Relaxed structures from a DFT study of the gas-phase ligand exchange Ni(tmeda)Cl2 + SiH2Cl2 → NiH(tmeda)Cl + SiHCl3; tmeda: tetramethylethylenediamine

They can include metastable forms and fragments. Learned potentials proposed many of the starting structures.

The reactants' complex (6 C, 4 Cl, 18 H, 2 N, 1 Ni and 1 Si atoms, triplet), relaxed in ωB97X-D3(BJ):
32
pbc="F F F"
Ni -0.306 0.052 0.999
C -0.499 -2.29 -0.792
H 0.29 -2.729 -0.172
H -0.494 -2.749 -1.797
H -1.456 -2.494 -0.297
N -0.308 -0.83 -0.902
C -1.348 -0.27 -1.784
H -2.335 -0.543 -1.392
H -1.27 0.824 -1.796
H -1.245 -0.671 -2.808
C 1.036 -0.523 -1.442
H 0.988 0.461 -1.926
H 1.314 -1.256 -2.219
C 2.078 -0.506 -0.334
H 2.104 -1.48 0.175
H 3.081 -0.315 -0.758
N 1.735 0.509 0.68
C 2.552 0.317 1.892
H 2.229 1.035 2.659
H 2.398 -0.695 2.283
H 3.62 0.486 1.667
C 1.961 1.875 0.174
H 3.024 2.01 -0.095
H 1.682 2.595 0.953
H 1.327 2.084 -0.694
Cl -1.191 2.102 0.702
Cl -0.007 -1.667 2.389
Cl -3.088 -0.639 1.361
Si -4.088 1.104 0.892
H -3.883 2.115 1.932
H -3.816 1.486 -0.499
Cl -6.087 0.603 0.949
